Relaxed crystal structures

LaSc3O6 (P63/mmc), relaxed in r2SCAN:
{"group": "P6_3/mmc", "cell": {"a": 3.484, "c": 24.131}, "sites": [["La", "2b", 0, 0, 0.25], ["Sc", "2a", 0, 0, 0], ["Sc", "4f", "1/3", "2/3", 0.119], ["O", "4e", 0, 0, 0.113], ["O", "4f", "1/3", "2/3", 0.0363], ["O", "4f", "1/3", "2/3", 0.694]]}

LaSc3O6 (P21/c), relaxed in r2SCAN:
{"group": "P2_1/n", "cell": {"a": 10.223, "b": 11.305, "c": 9.393, "beta": 108.16}, "sites": [["La", "4e", 0.7548, 0.6525, 0.3111], ["La", "4e", 0.7563, 0.6535, 0.6921], ["Sc", "4e", 0.4233, 0.1074, 0.2268], ["Sc", "4e", 0.4077, 0.0987, 0.5515], ["Sc", "4e", 0.4216, 0.108, 0.8917], ["Sc", "4e", 0.431, 0.6053, 0.2285], ["Sc", "4e", 0.4218, 0.6199, 0.5571], ["Sc", "4e", 0.4494, 0.6148, 0.9008], ["O", "4e", 0.2078, 0.153, 0.1595], ["O", "4e", 0.2032, 0.1682, 0.4837], ["O", "4e", 0.2068, 0.1552, 0.8112], ["O", "4e", 0.1108, 0.4807, 0.1257], ["O", "4e", 0.1217, 0.4739, 0.4583], ["O", "4e", 0.1147, 0.4818, 0.7816], ["O", "4e", 0.5253, 0.7823, 0.26], ["O", "4e", 0.5405, 0.7786, 0.5954], ["O", "4e", 0.5073, 0.7911, 0.9165], ["O", "4e", 0.4261, 0.4245, 0.232], ["O", "4e", 0.4172, 0.4276, 0.5555], ["O", "4e", 0.4282, 0.4297, 0.8868]]}

LaSc3O6 (Ia-3), relaxed in r2SCAN:
{"group": "Ia-3", "cell": {"a": 10.242}, "sites": [["La", "8b", 0.25, 0.25, 0.25], ["Sc", "24d", -0.0215, 0, 0.25], ["O", "48e", 0.4077, 0.1408, 0.3794]]}

LaSc3O6 (Pc), relaxed in r2SCAN:
{"group": "Pc", "cell": {"a": 7.947, "b": 22.18, "c": 5.686, "beta": 91.87}, "sites": [["La", "2a", 0.25, 0.0677, 0.543], ["La", "2a", 0.7497, 0.0637, 0.4969], ["La", "2a", 0.2668, 0.1918, 0.0387], ["La", "2a", 0.7654, 0.1918, 1.0002], ["Sc", "2a", 0.0062, 0.0647, 0.0225], ["Sc", "2a", 0.5022, 0.0646, 0.0201], ["Sc", "2a", 0.0038, 0.1997, 0.5261], ["Sc", "2a", 0.5046, 0.2003, 0.5404], ["Sc", "2a", 0.2887, 0.3219, 0.4351], ["Sc", "2a", 0.7986, 0.3197, 0.4461], ["Sc", "2a", 0.0076, 0.3243, 1.0159], ["Sc", "2a", 0.5078, 0.3249, 1.0163], ["Sc", "2a", 0.2926, 0.4406, 0.9425], ["Sc", "2a", 0.7901, 0.4414, 0.9451], ["Sc", "2a", 0.009, 0.4421, 0.5242], ["Sc", "2a", 0.5108, 0.4396, 0.5217], ["O", "2a", 0.9598, 0.0122, 0.7235], ["O", "2a", 0.5585, 0.0044, 0.7537], ["O", "2a", 0.2535, 0.0393, 1.0119], ["O", "2a", 0.7554, 0.0869, 0.0472], ["O", "2a", 0.0527, 0.1238, 0.3107], ["O", "2a", 0.052, 0.1419, 0.8125], ["O", "2a", 0.456, 0.1318, 0.2812], ["O", "2a", 0.4382, 0.1287, 0.7696], ["O", "2a", 0.2522, 0.2301, 0.5106], ["O", "2a", 0.7507, 0.1691, 0.5503], ["O", "2a", 0.9181, 0.2721, 0.736], ["O", "2a", 0.9309, 0.2522, 0.2395], ["O", "2a", 0.5301, 0.2429, 0.8662], ["O", "2a", 0.5594, 0.2808, 0.3592], ["O", "2a", 0.2515, 0.2961, 1.0766], ["O", "2a", 0.7557, 0.3563, 0.0866], ["O", "2a", 0.0515, 0.3594, 0.3843], ["O", "2a", 0.0485, 0.4084, 0.8805], ["O", "2a", 0.406, 0.3945, 0.2338], ["O", "2a", 0.3998, 0.3691, 0.7231], ["O", "2a", 0.2517, 0.4766, 0.5873], ["O", "2a", 0.7518, 0.403, 0.5891], ["O", "2a", 0.8948, 0.4873, 0.2347], ["O", "2a", 0.5492, 0.4755, 0.88]]}

LaSc3O6 (P212121), relaxed in r2SCAN:
{"group": "P2_12_12_1", "cell": {"a": 9.683, "b": 11.322, "c": 9.391}, "sites": [["La", "4a", 0.0044, 0.6518, 0.0249], ["La", "4a", 0.0074, 0.6559, 0.6432], ["Sc", "4a", 0.6705, 0.1067, -0.0003], ["Sc", "4a", 0.6674, 0.1093, 0.3323], ["Sc", "4a", 0.6659, 0.0978, 0.6681], ["Sc", "4a", 0.678, 0.6051, -0.0006], ["Sc", "4a", 0.7031, 0.6115, 0.3305], ["Sc", "4a", 0.6709, 0.6232, 0.6656], ["O", "4a", 0.4551, 0.1528, 0.0093], ["O", "4a", 0.4556, 0.1645, 0.3354], ["O", "4a", 0.4581, 0.1612, 0.6607], ["O", "4a", 0.3659, 0.4828, 0.0046], ["O", "4a", 0.3691, 0.4754, 0.334], ["O", "4a", 0.3647, 0.4792, 0.6626], ["O", "4a", 0.7738, 0.7822, 0.0012], ["O", "4a", 0.7592, 0.7908, 0.334], ["O", "4a", 0.7879, 0.779, 0.6645], ["O", "4a", 0.6743, 0.4247, 0.0035], ["O", "4a", 0.6726, 0.4239, 0.3343], ["O", "4a", 0.6735, 0.4337, 0.6601]]}

LaSc3O6 (Pc), relaxed in r2SCAN:
{"group": "Pc", "cell": {"a": 7.952, "b": 22.052, "c": 5.618, "beta": 90.02}, "sites": [["La", "2a", 0.2476, 0.0673, 0.541], ["La", "2a", 0.7465, 0.0637, 0.4755], ["La", "2a", 0.25, 0.1929, 0.043], ["La", "2a", 0.7455, 0.1958, 0.9702], ["Sc", "2a", -0.0019, 0.0655, 0.0091], ["Sc", "2a", 0.4963, 0.0657, 0.0073], ["Sc", "2a", -0.0025, 0.1985, 0.5134], ["Sc", "2a", 0.4998, 0.2002, 0.4995], ["Sc", "2a", 0.2667, 0.3228, 0.5629], ["Sc", "2a", 0.7826, 0.319, 0.4887], ["Sc", "2a", 0.0008, 0.3236, 1.0341], ["Sc", "2a", 0.4993, 0.3246, 0.0027], ["Sc", "2a", 0.2763, 0.4402, 0.056], ["Sc", "2a", 0.7739, 0.4418, 0.9897], ["Sc", "2a", 0.0024, 0.4424, 0.5494], ["Sc", "2a", 0.5042, 0.4389, 0.4965], ["O", "2a", 0.9469, 0.01, 0.7181], ["O", "2a", 0.546, 0.0108, 0.7133], ["O", "2a", 0.2474, 0.0403, 0.9819], ["O", "2a", 0.7473, 0.0893, 0.0343], ["O", "2a", 0.0523, 0.1231, 0.2988], ["O", "2a", 0.0491, 0.1406, 0.7949], ["O", "2a", 0.4428, 0.1209, 0.3007], ["O", "2a", 0.4474, 0.1428, 0.7931], ["O", "2a", 0.2467, 0.2311, 0.4821], ["O", "2a", 0.7453, 0.1698, 0.5291], ["O", "2a", 0.9176, 0.2712, 0.741], ["O", "2a", 0.9252, 0.251, 0.2331], ["O", "2a", 0.5656, 0.2814, 0.6713], ["O", "2a", 0.5266, 0.2431, 0.1701], ["O", "2a", 0.239, 0.2962, 0.9316], ["O", "2a", 0.7428, 0.3544, 0.1201], ["O", "2a", 0.0458, 0.3575, 0.414], ["O", "2a", 0.0423, 0.4105, 0.9129], ["O", "2a", 0.393, 0.3937, 0.7768], ["O", "2a", 0.3948, 0.3693, 0.2921], ["O", "2a", 0.2378, 0.4749, 0.4198], ["O", "2a", 0.7402, 0.4042, 0.6218], ["O", "2a", 0.8845, 0.4878, 0.2699], ["O", "2a", 0.5419, 0.474, 0.1262]]}

LaSc3O6 (P21/c), relaxed in r2SCAN:
{"group": "P2_1/n", "cell": {"a": 9.394, "b": 9.714, "c": 11.304, "beta": 89.92}, "sites": [["La", "4e", 0.3959, 0.7533, 0.6546], ["La", "4e", 0.7773, 0.7577, 0.6509], ["Sc", "4e", 0.0825, 0.4237, 0.1078], ["Sc", "4e", 0.4176, 0.4068, 0.0985], ["Sc", "4e", 0.7475, 0.4227, 0.1078], ["Sc", "4e", 0.0825, 0.4503, 0.6147], ["Sc", "4e", 0.4157, 0.4204, 0.6195], ["Sc", "4e", 0.748, 0.431, 0.6061], ["O", "4e", 0.0893, 0.2092, 0.1564], ["O", "4e", 0.4134, 0.2029, 0.1687], ["O", "4e", 0.7407, 0.2062, 0.1517], ["O", "4e", 0.0888, 0.1092, 0.48], ["O", "4e", 0.4157, 0.1216, 0.474], ["O", "4e", 0.7429, 0.1163, 0.4825], ["O", "4e", 0.0861, 0.5076, 0.7909], ["O", "4e", 0.4182, 0.539, 0.7789], ["O", "4e", 0.7483, 0.5249, 0.7826], ["O", "4e", 0.089, 0.4268, 0.4292], ["O", "4e", 0.4159, 0.4172, 0.4274], ["O", "4e", 0.7432, 0.4276, 0.4252]]}
